Relaxed structures: Fm-3m NaCl(100) on P31c Si3N4(10-10)

6 cells of NaCl(100) on 2 of Si3N4(10-10), with [011] along [1-210]; the film is strained by −1.4% and −4.7% in the plane and +1.3% along its normal. The learned potential PET-MAD placed the film on the substrate, for up to three pairs of terminations. DFT then relaxed up to 6 Å on each side of the interface, with the rest of the substrate held and the rest of the film rigid, and the same atoms of each slab alone.

The interface (42 Cl, 96 N, 42 Na and 72 Si atoms), relaxed in r2SCAN+rVV10:
252
Lattice="0 7.7442 0 -11.2272 0 0 0 0 53.76" pbc="T T F"
Si -5.657 0.753 7.418
Si -0.044 0.753 7.418
N -9.63 1.053 7.56
N -4.016 1.053 7.56
N -9.039 3.832 7.694
N -3.425 3.832 7.694
N -6.952 1.631 7.89
N -1.338 1.631 7.89
N -11.148 6.882 7.909
N -5.534 6.882 7.909
Si -8.588 2.337 8.042
Si -2.974 2.337 8.042
N -8.276 6.314 8.266
N -2.663 6.314 8.266
Si -9.547 7.311 8.52
Si -3.933 7.311 8.52
Si -8.569 4.718 9.009
Si -2.955 4.718 9.009
Si -6.773 6.425 9.029
Si -1.159 6.425 9.029
Si -6.821 1.581 9.708
Si -1.208 1.581 9.708
N -6.881 4.861 9.705
N -1.267 4.861 9.705
N -8.334 2.305 9.859
N -2.721 2.305 9.859
N -11.06 2.429 10.197
N -5.447 2.429 10.197
N -9.642 7.73 10.19
N -6.766 7.704 10.203
N -4.028 7.73 10.19
N -1.152 7.704 10.203
N -9.76 4.974 10.323
N -4.146 4.974 10.323
Si -5.645 4.106 10.634
Si -0.031 4.106 10.634
Si -9.627 1.611 10.721
Si -4.014 1.611 10.721
Si -9.611 6.413 11.273
Si -3.997 6.413 11.273
Si -6.785 7.4 11.876
Si -1.172 7.4 11.876
N -11.004 6.506 12.294
N -8.209 6.502 12.271
N -5.39 6.506 12.294
N -2.595 6.502 12.271
N -9.697 1.687 12.442
N -4.083 1.687 12.442
N -5.929 3.872 12.367
N -0.316 3.872 12.367
N -6.89 1.158 12.747
N -1.277 1.158 12.747
Si -5.615 2.301 13.018
Si -0.001 2.301 13.018
Si -5.615 5.221 13.402
Si -0.001 5.221 13.402
Si -8.422 1.349 13.567
Si -2.808 1.349 13.567
Si -8.422 6.173 13.951
Si -2.808 6.173 13.951
N -9.697 5.03 14.222
N -4.083 5.03 14.222
N -6.89 5.559 14.527
N -1.277 5.559 14.527
N -8.736 0 14.602
N -3.123 0 14.602
N -8.203 2.628 14.725
N -2.589 2.628 14.725
N -11.009 2.664 14.704
N -5.396 2.664 14.704
Si -9.587 3.558 15.138
Si -3.973 3.558 15.138
Si -6.78 2.557 15.716
Si -1.166 2.557 15.716
Si -8.422 0.222 16.288
Si -2.808 0.222 16.288
Si -6.78 5.501 16.26
Si -1.166 5.501 16.26
N -6.89 1.028 16.533
N -1.277 1.028 16.533
N -9.584 3.872 16.838
N -6.777 3.872 16.838
N -3.97 3.872 16.838
N -1.163 3.872 16.838
N -8.203 6.324 16.817
N -2.589 6.324 16.817
N -11.009 6.324 16.859
N -5.396 6.324 16.859
N -9.697 1.028 17.143
N -4.083 1.028 17.143
Si -5.615 0.222 17.387
Si -0.001 0.222 17.387
Si -9.587 5.501 17.416
Si -3.973 5.501 17.416
Si -9.587 2.557 17.959
Si -3.973 2.557 17.959
Si -6.78 3.558 18.537
Si -1.166 3.558 18.537
N -11.009 2.628 18.951
N -5.396 2.628 18.951
N -8.203 2.664 18.971
N -2.589 2.664 18.971
N -5.929 0 19.073
N -0.316 0 19.073
N -9.697 5.559 19.149
N -4.083 5.559 19.149
N -6.89 5.03 19.454
N -1.277 5.03 19.454
Si -5.615 6.173 19.724
Si -0.001 6.173 19.724
Si -5.615 1.349 20.108
Si -0.001 1.349 20.108
Si -8.422 5.221 20.274
Si -2.808 5.221 20.274
Si -8.422 2.301 20.658
Si -2.808 2.301 20.658
N -9.697 1.158 20.928
N -4.083 1.158 20.928
N -6.864 1.724 21.241
N -1.257 1.724 21.233
N -8.719 3.884 21.335
N -3.105 3.883 21.346
N -11.014 6.503 21.403
N -8.192 6.506 21.39
N -5.401 6.511 21.409
N -2.586 6.509 21.39
Si -9.589 7.401 21.805
Si -3.978 7.408 21.827
Si -6.799 6.42 22.417
Si -1.19 6.416 22.402
Si -6.793 1.633 22.972
Si -1.194 1.64 22.957
Si -8.437 4.112 23.051
Si -2.84 4.109 23.071
N -6.943 4.978 23.379
N -1.34 4.981 23.378
N -6.837 -0.001 23.492
N -1.216 0.003 23.466
N -8.227 2.448 23.477
N -2.627 2.441 23.509
N -9.572 7.71 23.474
N -3.955 7.706 23.507
N -11.109 2.337 23.803
N -5.504 2.305 23.877
Si -9.576 1.586 23.999
N -9.678 4.88 23.979
N -4.064 4.877 24.018
Si -3.972 1.575 24.068
Si -0.119 4.688 24.637
Si -5.738 4.696 24.67
Si -9.584 6.457 24.659
Si -3.971 6.455 24.713
Si -1.167 7.352 25.13
Si -6.786 7.348 25.17
N -11.118 6.315 25.414
N -5.511 6.312 25.441
Si -0.106 2.281 25.6
N -9.716 1.603 25.744
Si -5.777 2.264 25.686
N -4.12 1.594 25.848
N -8.351 6.834 25.8
N -2.715 6.884 25.823
N -6.184 3.804 26.022
N -0.491 3.805 26.021
N -6.897 1.046 26.146
N -1.205 1.07 26.08
Si -8.54 0.687 26.51
Si -2.832 0.741 26.505
Na -7.617 5.054 27.329
Na -0.536 5.505 27.584
Cl -9.237 0.465 28.482
Cl -2.704 0.733 28.633
Na -0.523 2.658 28.911
Cl -9.737 4.355 29.027
Cl -2.394 4.577 29.283
Na -4.394 2.833 29.377
Na -4.395 6.394 29.409
Cl -5.983 0.746 29.466
Na -7.852 2.561 29.628
Cl -6.251 4.627 29.583
Cl -0.422 2.49 31.768
Na -9.8 4.602 31.867
Na -2.257 4.526 32.094
Na -6.074 0.631 32.185
Cl -4.152 2.599 32.184
Cl -4.144 6.473 32.189
Cl -0.454 6.483 32.178
Na -9.803 0.598 32.334
Na -2.302 0.646 32.326
Cl -7.995 2.583 32.272
Na -6.095 4.567 32.28
Cl -7.954 6.485 32.299
Cl -9.8 0.658 35.031
Cl -6.058 0.658 35.031
Cl -2.315 0.658 35.031
Na -7.929 2.594 35.031
Na -4.186 2.594 35.031
Na -0.444 2.594 35.031
Cl -9.8 4.53 35.031
Cl -6.058 4.53 35.031
Cl -2.315 4.53 35.031
Na -7.929 6.466 35.031
Na -4.186 6.466 35.031
Na -0.444 6.466 35.031
Na -9.8 0.658 37.844
Na -6.058 0.658 37.844
Na -2.315 0.658 37.844
Cl -7.929 2.594 37.844
Cl -4.186 2.594 37.844
Cl -0.444 2.594 37.844
Na -9.8 4.53 37.844
Na -6.058 4.53 37.844
Na -2.315 4.53 37.844
Cl -7.929 6.466 37.844
Cl -4.186 6.466 37.844
Cl -0.444 6.466 37.844
Cl -9.8 0.658 40.657
Cl -6.058 0.658 40.657
Cl -2.315 0.658 40.657
Na -7.929 2.594 40.657
Na -4.186 2.594 40.657
Na -0.444 2.594 40.657
Cl -9.8 4.53 40.657
Cl -6.058 4.53 40.657
Cl -2.315 4.53 40.657
Na -7.929 6.466 40.657
Na -4.186 6.466 40.657
Na -0.444 6.466 40.657
Na -9.79 0.661 43.487
Na -6.048 0.661 43.487
Na -2.305 0.661 43.487
Cl -7.923 2.594 43.455
Cl -4.181 2.594 43.455
Cl -0.438 2.594 43.455
Na -9.79 4.533 43.487
Na -6.048 4.533 43.487
Na -2.305 4.533 43.487
Cl -7.923 6.466 43.455
Cl -4.181 6.466 43.455
Cl -0.438 6.466 43.455
Na -7.925 2.592 46.222
Na -4.183 2.592 46.222
Na -0.44 2.592 46.222
Na -7.925 6.465 46.222
Na -4.183 6.465 46.222
Na -0.44 6.465 46.222
Cl -9.796 0.656 46.34
Cl -6.054 0.656 46.34
Cl -2.311 0.656 46.34
Cl -9.796 4.528 46.34
Cl -6.054 4.528 46.34
Cl -2.311 4.528 46.34

The strained slab of Fm-3m NaCl(100) alone (42 Cl and 42 Na atoms), relaxed in r2SCAN+rVV10:
84
Lattice="0 7.7442 0 -11.2272 0 0 0 0 30.24" pbc="T T F"
Cl -9.785 0.653 6.63
Cl -6.043 0.652 6.627
Cl -2.3 0.652 6.631
Cl -9.785 4.524 6.631
Cl -6.042 4.525 6.63
Cl -2.301 4.524 6.632
Na -4.171 2.588 6.75
Na -0.43 2.59 6.748
Na -7.916 6.461 6.749
Na -7.915 2.589 6.755
Na -4.17 6.462 6.751
Na -0.431 6.46 6.754
Na -9.791 0.654 9.466
Na -6.049 0.654 9.47
Na -2.303 0.654 9.471
Cl -7.919 2.589 9.507
Cl -4.177 2.587 9.508
Cl -0.434 2.59 9.506
Na -9.789 4.525 9.467
Na -6.047 4.526 9.467
Na -2.306 4.524 9.469
Cl -7.919 6.461 9.507
Cl -4.176 6.462 9.508
Cl -0.434 6.461 9.507
Cl -9.789 0.656 12.304
Cl -6.047 0.656 12.304
Cl -2.304 0.656 12.304
Na -7.918 2.592 12.304
Na -4.175 2.592 12.304
Na -0.433 2.592 12.304
Cl -9.789 4.529 12.304
Cl -6.047 4.529 12.304
Cl -2.304 4.529 12.304
Na -7.918 6.465 12.304
Na -4.175 6.465 12.304
Na -0.433 6.465 12.304
Na -9.789 0.656 15.117
Na -6.047 0.656 15.117
Na -2.304 0.656 15.117
Cl -7.918 2.592 15.117
Cl -4.175 2.592 15.117
Cl -0.433 2.592 15.117
Na -9.789 4.529 15.117
Na -6.047 4.529 15.117
Na -2.304 4.529 15.117
Cl -7.918 6.465 15.117
Cl -4.175 6.465 15.117
Cl -0.433 6.465 15.117
Cl -9.789 0.656 17.93
Cl -6.047 0.656 17.93
Cl -2.304 0.656 17.93
Na -7.918 2.592 17.93
Na -4.175 2.592 17.93
Na -0.433 2.592 17.93
Cl -9.789 4.529 17.93
Cl -6.047 4.529 17.93
Cl -2.304 4.529 17.93
Na -7.918 6.465 17.93
Na -4.175 6.465 17.93
Na -0.433 6.465 17.93
Cl -7.912 2.593 20.729
Cl -4.17 2.593 20.729
Cl -0.427 2.593 20.729
Cl -7.912 6.465 20.729
Cl -4.17 6.465 20.729
Cl -0.427 6.465 20.729
Na -9.779 0.66 20.76
Na -6.037 0.66 20.76
Na -2.294 0.66 20.76
Na -9.779 4.532 20.76
Na -6.037 4.532 20.76
Na -2.294 4.532 20.76
Na -7.914 2.591 23.495
Na -4.172 2.591 23.495
Na -0.429 2.591 23.495
Na -7.914 6.463 23.495
Na -4.172 6.463 23.495
Na -0.429 6.463 23.495
Cl -9.785 0.654 23.613
Cl -6.043 0.654 23.613
Cl -2.3 0.654 23.613
Cl -9.785 4.527 23.613
Cl -6.043 4.527 23.613
Cl -2.3 4.527 23.613

The interface (42 Cl, 96 N, 42 Na and 72 Si atoms), relaxed in r2SCAN+rVV10:
252
Lattice="0 7.7442 0 -11.2272 0 0 0 0 53.76" pbc="T T F"
N -10.384 6.242 6.91
N -4.771 6.242 6.91
N -9.709 1.291 7.093
N -4.096 1.291 7.093
N -8.443 3.973 7.491
N -2.829 3.973 7.491
Si -10.549 0.008 7.601
Si -4.936 0.008 7.601
Si -9.388 5.329 7.793
Si -3.775 5.329 7.793
Si -9.474 2.566 8.102
Si -3.86 2.566 8.102
Si -7.068 3.574 8.76
Si -1.454 3.574 8.76
N -11.09 2.799 8.997
N -5.476 2.799 8.997
N -5.782 0 9.143
N -0.168 0 9.143
N -8.212 2.407 9.3
N -2.599 2.407 9.3
N -9.683 5.553 9.466
N -4.07 5.553 9.466
N -6.954 5.07 9.665
N -1.34 5.07 9.665
Si -5.631 6.179 9.92
Si -0.017 6.179 9.92
Si -5.647 1.431 10.188
Si -0.034 1.431 10.188
Si -8.431 5.232 10.583
Si -2.817 5.232 10.583
Si -8.442 2.238 10.95
Si -2.828 2.238 10.95
N -9.784 1.181 11.162
N -4.171 1.181 11.162
N -6.88 1.651 11.449
N -1.266 1.651 11.449
N -8.733 3.848 11.553
N -3.12 3.848 11.553
N -11.046 6.541 11.608
N -5.433 6.541 11.608
N -8.233 6.516 11.702
N -2.62 6.516 11.702
Si -9.64 7.454 12.064
Si -4.027 7.454 12.064
Si -6.78 6.429 12.649
Si -1.166 6.429 12.649
Si -6.78 1.629 13.193
Si -1.166 1.629 13.193
Si -8.422 4.094 13.221
Si -2.808 4.094 13.221
N -6.89 4.9 13.466
N -1.277 4.9 13.466
N -8.203 2.452 13.75
N -2.589 2.452 13.75
N -9.584 0 13.771
N -6.777 0 13.771
N -3.97 0 13.771
N -1.163 0 13.771
N -11.009 2.452 13.792
N -5.396 2.452 13.792
N -9.697 4.9 14.076
N -4.083 4.9 14.076
Si -9.587 1.629 14.349
Si -3.973 1.629 14.349
Si -5.615 4.094 14.32
Si -0.001 4.094 14.32
Si -9.587 6.429 14.892
Si -3.973 6.429 14.892
Si -6.78 7.431 15.47
Si -1.166 7.431 15.47
N -11.009 6.5 15.884
N -8.203 6.536 15.905
N -5.396 6.5 15.884
N -2.589 6.536 15.905
N -5.929 3.872 16.006
N -0.316 3.872 16.006
N -9.697 1.687 16.082
N -4.083 1.687 16.082
N -6.89 1.158 16.387
N -1.277 1.158 16.387
Si -5.615 2.301 16.657
Si -0.001 2.301 16.657
Si -5.615 5.221 17.041
Si -0.001 5.221 17.041
Si -8.422 1.349 17.207
Si -2.808 1.349 17.207
Si -8.422 6.173 17.591
Si -2.808 6.173 17.591
N -9.697 5.03 17.861
N -4.083 5.03 17.861
N -8.736 0 18.242
N -3.123 0 18.242
N -6.89 5.559 18.167
N -1.277 5.559 18.167
N -11.009 2.664 18.344
N -5.396 2.664 18.344
N -8.203 2.628 18.365
N -2.589 2.628 18.365
Si -9.587 3.558 18.778
Si -3.973 3.558 18.778
Si -6.78 2.557 19.356
Si -1.166 2.557 19.356
Si -8.422 0.222 19.928
Si -2.808 0.222 19.928
Si -6.78 5.501 19.899
Si -1.166 5.501 19.899
N -6.89 1.028 20.172
N -1.277 1.028 20.172
N -9.584 3.872 20.477
N -6.777 3.872 20.477
N -3.97 3.872 20.477
N -1.163 3.872 20.477
N -11.009 6.324 20.498
N -8.203 6.324 20.457
N -5.396 6.324 20.498
N -2.589 6.324 20.457
N -9.697 1.028 20.783
N -4.083 1.028 20.783
Si -5.615 0.222 21.027
Si -0.001 0.222 21.027
Si -9.587 5.501 21.056
Si -3.973 5.501 21.056
Si -9.621 2.566 21.593
Si -4.004 2.566 21.597
Si -6.856 3.582 22.184
Si -1.247 3.581 22.181
N -11.066 2.644 22.548
N -5.452 2.646 22.556
N -8.269 2.681 22.649
N -2.656 2.677 22.647
N -5.914 7.725 22.706
N -0.299 7.717 22.697
N -9.701 5.515 22.798
N -4.086 5.509 22.807
N -6.99 5.059 23.084
N -1.38 5.06 23.064
Si -5.642 6.109 23.303
Si -0.04 6.103 23.299
Si -5.637 1.366 23.683
Si -0.037 1.359 23.665
Si -8.469 5.314 24.04
Si -2.842 5.28 24.066
Si -8.458 2.321 24.334
Si -2.826 2.337 24.344
N -9.789 1.226 24.612
N -4.167 1.231 24.626
N -6.9 1.689 24.806
N -1.294 1.651 24.78
N -11.044 6.247 24.954
N -5.442 6.285 24.966
N -8.571 3.895 25.123
N -2.914 3.879 25.132
N -8.315 6.691 25.21
N -2.696 6.674 25.214
Si -9.914 7.442 25.49
Si -4.268 7.449 25.487
Si -6.734 6.499 26.116
Si -1.094 6.462 26.145
Si -0.844 1.526 26.421
Si -6.566 1.504 26.473
N -0.001 0.102 26.724
Si -7.769 3.958 26.67
N -5.658 0.117 26.769
Si -2.31 3.969 26.836
N -7.065 5.313 27.233
N -1.447 5.317 27.258
N -7.529 2.459 27.368
N -1.603 2.531 27.404
Cl -4.17 3.86 27.902
Na -5.215 6.07 29.092
Na -0.938 6.002 29.493
Cl -3.037 0.039 29.651
Na -0.998 1.953 29.694
Cl -10.385 3.978 29.739
Na -8.465 2.131 29.823
Cl -10.319 0.127 29.933
Cl -6.768 0.146 30.037
Na -4.894 1.972 29.986
Na -8.503 5.876 30.013
Cl -6.568 4.021 30.231
Cl -1.158 2.078 32.538
Cl -1.111 5.881 32.539
Na -2.97 0.06 32.573
Na -10.443 3.969 32.615
Na -10.464 0.12 32.678
Cl -4.779 2.041 32.735
Na -6.708 0.095 32.76
Cl -8.586 2.051 32.77
Na -6.7 3.994 32.846
Cl -8.609 5.915 32.799
Cl -4.814 5.922 32.787
Na -2.987 4.021 32.887
Cl -10.453 0.109 35.555
Cl -6.711 0.109 35.555
Cl -2.969 0.109 35.555
Na -8.582 2.045 35.555
Na -4.84 2.045 35.555
Na -1.097 2.045 35.555
Cl -10.453 3.981 35.555
Cl -6.711 3.981 35.555
Cl -2.969 3.981 35.555
Na -8.582 5.917 35.555
Na -4.84 5.917 35.555
Na -1.097 5.917 35.555
Na -10.453 0.109 38.368
Na -6.711 0.109 38.368
Na -2.969 0.109 38.368
Cl -8.582 2.045 38.368
Cl -4.84 2.045 38.368
Cl -1.097 2.045 38.368
Na -10.453 3.981 38.368
Na -6.711 3.981 38.368
Na -2.969 3.981 38.368
Cl -8.582 5.917 38.368
Cl -4.84 5.917 38.368
Cl -1.097 5.917 38.368
Cl -10.453 0.109 41.181
Cl -6.711 0.109 41.181
Cl -2.969 0.109 41.181
Na -8.582 2.045 41.181
Na -4.84 2.045 41.181
Na -1.097 2.045 41.181
Cl -10.453 3.981 41.181
Cl -6.711 3.981 41.181
Cl -2.969 3.981 41.181
Na -8.582 5.917 41.181
Na -4.84 5.917 41.181
Na -1.097 5.917 41.181
Na -10.444 0.112 44.011
Na -6.701 0.112 44.011
Na -2.959 0.112 44.011
Cl -8.576 2.045 43.979
Cl -4.834 2.045 43.979
Cl -1.092 2.045 43.979
Na -10.444 3.985 44.011
Na -6.701 3.985 44.011
Na -2.959 3.985 44.011
Cl -8.576 5.917 43.979
Cl -4.834 5.917 43.979
Cl -1.092 5.917 43.979
Na -8.579 2.044 46.746
Na -4.836 2.044 46.746
Na -1.094 2.044 46.746
Na -8.579 5.916 46.746
Na -4.836 5.916 46.746
Na -1.094 5.916 46.746
Cl -10.45 0.107 46.864
Cl -6.707 0.107 46.864
Cl -2.965 0.107 46.864
Cl -10.45 3.979 46.864
Cl -6.707 3.979 46.864
Cl -2.965 3.979 46.864
